Relaxed structures: Fm-3m Cs2PtCl6(100) on I4/mmm Ca4Bi2O(001)

2 cells of Cs2PtCl6(100) on 5 of Ca4Bi2O(001), with [010] along [2-10]; the film is strained by +4.0% and +4.0% in the plane and −3.5% along its normal. The learned potential PET-MAD placed the film on the substrate, for up to three pairs of terminations. DFT then relaxed up to 6 Å on each side of the interface, with the rest of the substrate held and the rest of the film rigid, and the same atoms of each slab alone.

The interface (30 Bi, 60 Ca, 48 Cl, 16 Cs, 15 O and 8 Pt atoms), relaxed in r2SCAN+rVV10:
177
Lattice="4.7218 9.4436 0 -9.4436 4.7218 0 0 0 57.6" pbc="T T F"
Ca -4.724 4.722 6.878
Ca -0.003 4.722 6.878
Ca -4.724 9.444 6.878
Ca -0.003 9.444 6.878
Ca 4.719 9.444 6.878
Bi -2.367 2.361 7.022
Bi -7.089 7.083 7.022
Bi -2.367 7.083 7.022
Bi 2.355 7.083 7.022
Bi -2.367 11.805 7.022
O -4.723 4.72 9.339
O -0.001 4.72 9.339
O -4.723 9.442 9.339
O -0.001 9.442 9.339
O 4.721 9.442 9.339
Ca -0.001 2.36 9.404
Ca -7.085 4.721 9.403
Ca -2.363 4.721 9.403
Ca 2.358 4.721 9.403
Ca -4.722 7.082 9.404
Ca -0.001 7.082 9.404
Ca -2.363 9.443 9.403
Ca 2.358 9.443 9.403
Ca -4.722 11.803 9.404
Ca -0.001 11.803 9.404
Bi -2.361 2.361 11.722
Bi -7.083 7.083 11.722
Bi -2.361 7.083 11.722
Bi 2.361 7.083 11.722
Bi -2.361 11.805 11.722
Ca 0 0 12.094
Ca -4.722 4.722 12.094
Ca 0 4.722 12.094
Ca -4.722 9.444 12.094
Ca 0 9.444 12.094
Ca -2.361 2.361 14.952
Ca -7.083 7.083 14.952
Ca -2.361 7.083 14.952
Ca 2.361 7.083 14.952
Ca -2.361 11.805 14.952
Bi 0 0 15.323
Bi -4.722 4.722 15.323
Bi 0 4.722 15.323
Bi -4.722 9.444 15.323
Bi 0 9.444 15.323
Ca -4.722 2.361 17.639
O -2.361 2.361 17.639
Ca 0 2.361 17.639
Ca -7.083 4.722 17.639
Ca -2.361 4.722 17.639
Ca 2.361 4.722 17.639
O -7.083 7.083 17.639
Ca -4.722 7.083 17.639
O -2.361 7.083 17.639
Ca 0 7.083 17.639
O 2.361 7.083 17.639
Ca -2.361 9.444 17.639
Ca 2.361 9.444 17.639
Ca -4.722 11.805 17.639
O -2.361 11.805 17.639
Bi 0 0 19.956
Bi -4.722 4.722 19.956
Bi 0 4.722 19.956
Bi -4.722 9.444 19.956
Bi 0 9.444 19.956
Ca -2.361 2.361 20.327
Ca -7.083 7.083 20.327
Ca -2.361 7.083 20.327
Ca 2.361 7.083 20.327
Ca -2.361 11.805 20.327
Ca 0 0 23.185
Ca -4.722 4.722 23.185
Ca 0 4.722 23.185
Ca -4.722 9.444 23.185
Ca 0 9.444 23.185
Bi -2.361 2.361 23.556
Bi -7.083 7.083 23.556
Bi -2.361 7.083 23.556
Bi 2.361 7.083 23.556
Bi -2.361 11.805 23.556
O -0.006 0.003 25.568
O 0.006 4.707 25.647
Ca -4.731 2.366 25.838
Ca -2.322 4.715 25.843
Ca 0 2.354 25.852
Ca -7.146 4.733 25.866
O -4.728 4.729 25.938
Ca 2.345 4.729 25.935
Ca 0.017 7.021 25.864
Ca -4.728 7.098 25.873
Ca -2.375 9.442 25.851
O -0.003 9.422 25.944
Ca 2.415 9.429 25.87
Ca -4.73 11.848 25.933
O -4.709 9.457 25.98
Bi -2.399 2.34 28.15
Bi -2.34 7.03 28.216
Bi -7.112 7.079 28.204
Bi -2.342 11.868 28.248
Ca -4.719 4.745 28.335
Ca -0.032 9.366 28.287
Bi 2.37 7.079 28.355
Ca -4.573 9.489 28.537
Ca -0.135 4.642 28.92
Ca -0.047 0.222 29.205
Cl -0.326 2.576 31.055
Cl -3.178 9.705 31.257
Cs 0.295 10.936 31.63
Cs -6.507 8.429 31.744
Cl 3.091 9.869 33.284
Cl -2.651 3.635 33.387
Pt -0.591 2.519 33.512
Cl -1.019 8.561 33.591
Cl 0.425 4.623 33.687
Cl -7.976 6.131 33.659
Cl -4.084 7.472 33.713
Pt -3.119 9.602 33.678
Cl -2.132 11.731 33.71
Cl -5.203 10.653 33.797
Cl -0.809 2.424 35.887
Cs -1.872 6.011 36.033
Cl -3.025 9.563 36.032
Cs 0.48 10.757 36.068
Cs -4.294 13.161 36.067
Cl -5.428 4.846 36.166
Cl 1.645 7.22 36.167
Cs -6.614 8.374 36.159
Cl -3.337 3.805 38.509
Pt -5.433 4.853 38.507
Cl 0.6 5.118 38.508
Cl -7.532 5.9 38.508
Cl -4.383 6.95 38.503
Pt 1.649 7.214 38.507
Cl -0.45 8.261 38.508
Cl 2.7 9.311 38.503
Cl -5.697 10.887 38.509
Cl -1.76 12.201 38.508
Cl -5.433 4.857 40.844
Cl 1.649 7.218 40.844
Cs -1.893 6.034 40.96
Cs -6.615 8.393 40.955
Cs 0.468 10.754 40.955
Cs -4.254 13.117 40.96
Cl -0.711 2.491 41.071
Cl -3.072 9.574 41.071
Pt -0.711 2.492 43.408
Cl -2.811 3.539 43.408
Cl 0.339 4.589 43.404
Cl -8.058 6.166 43.41
Cl -4.121 7.479 43.409
Cl -0.976 8.527 43.41
Pt -3.072 9.575 43.408
Cl 2.961 9.84 43.409
Cl -5.171 10.621 43.408
Cl -2.022 11.672 43.404
Cl -0.713 2.495 45.749
Cl -3.074 9.578 45.749
Cs -1.892 6.029 45.826
Cs -4.253 13.111 45.826
Cs -6.611 8.394 45.919
Cs 0.472 10.755 45.919
Cl -5.427 4.85 46.015
Cl 1.656 7.211 46.015
Cl -3.337 3.804 48.348
Cl 0.601 5.121 48.344
Cl -7.527 5.901 48.337
Cl -4.381 6.948 48.338
Cl -0.444 8.262 48.337
Cl 2.701 9.309 48.338
Cl -5.697 10.887 48.348
Cl -1.76 12.204 48.344
Pt -5.431 4.854 48.35
Pt 1.652 7.215 48.35
Cs -1.893 6.04 50.509
Cs -4.254 13.123 50.509
Cl -5.438 4.861 50.702
Cl 1.645 7.222 50.702

The strained slab of Fm-3m Cs2PtCl6(100) alone (48 Cl, 16 Cs and 8 Pt atoms), relaxed in r2SCAN+rVV10:
72
Lattice="4.7218 9.4436 0 -9.4436 4.7218 0 0 0 33.6" pbc="T T F"
Cl -0.713 2.49 7.08
Cl -3.071 9.575 7.079
Cs -6.614 8.393 7.278
Cs 0.468 10.755 7.279
Pt -0.712 2.49 9.423
Cl -2.803 3.538 9.44
Cl 0.334 4.583 9.438
Cl -8.064 6.163 9.437
Cl -4.117 7.479 9.437
Cl -0.979 8.524 9.438
Pt -3.071 9.572 9.422
Cl 2.964 9.841 9.439
Cl -5.163 10.62 9.439
Cl -2.026 11.665 9.44
Cl -0.71 2.489 11.759
Cs -1.891 6.029 11.849
Cl -3.072 9.57 11.759
Cs -4.253 13.113 11.849
Cs -6.613 8.392 11.927
Cs 0.469 10.752 11.928
Cl -5.433 4.85 12.009
Cl 1.649 7.211 12.009
Cl -3.336 3.804 14.35
Pt -5.433 4.853 14.348
Cl 0.601 5.118 14.349
Cl -7.532 5.899 14.348
Cl -4.383 6.949 14.344
Pt 1.65 7.214 14.348
Cl -0.449 8.26 14.348
Cl 2.7 9.31 14.344
Cl -5.697 10.887 14.35
Cl -1.76 12.2 14.349
Cl -5.433 4.856 16.685
Cl 1.65 7.217 16.685
Cs -1.893 6.034 16.8
Cs -6.615 8.393 16.796
Cs 0.468 10.753 16.796
Cs -4.254 13.116 16.8
Cl -0.711 2.49 16.912
Cl -3.072 9.573 16.912
Pt -0.711 2.492 19.249
Cl -2.81 3.538 19.249
Cl 0.339 4.588 19.245
Cl -4.121 7.478 19.25
Pt -3.072 9.575 19.249
Cl 2.962 9.839 19.25
Cl -5.171 10.621 19.249
Cl -2.022 11.671 19.245
Cl -8.058 6.165 19.251
Cl -0.975 8.526 19.251
Cl -0.713 2.494 21.59
Cl -3.074 9.577 21.59
Cs -1.892 6.028 21.667
Cs -4.253 13.111 21.667
Cs -6.611 8.393 21.76
Cs 0.472 10.754 21.76
Cl -5.426 4.849 21.856
Cl 1.656 7.21 21.856
Cl -3.336 3.803 24.189
Pt -5.43 4.853 24.191
Cl 0.601 5.12 24.184
Cl -7.527 5.9 24.178
Cl -4.381 6.948 24.178
Pt 1.652 7.214 24.191
Cl -0.444 8.261 24.178
Cl 2.702 9.309 24.178
Cl -5.697 10.886 24.189
Cl -1.76 12.203 24.184
Cs -1.893 6.04 26.35
Cs -4.254 13.122 26.35
Cl -5.438 4.861 26.542
Cl 1.645 7.221 26.542
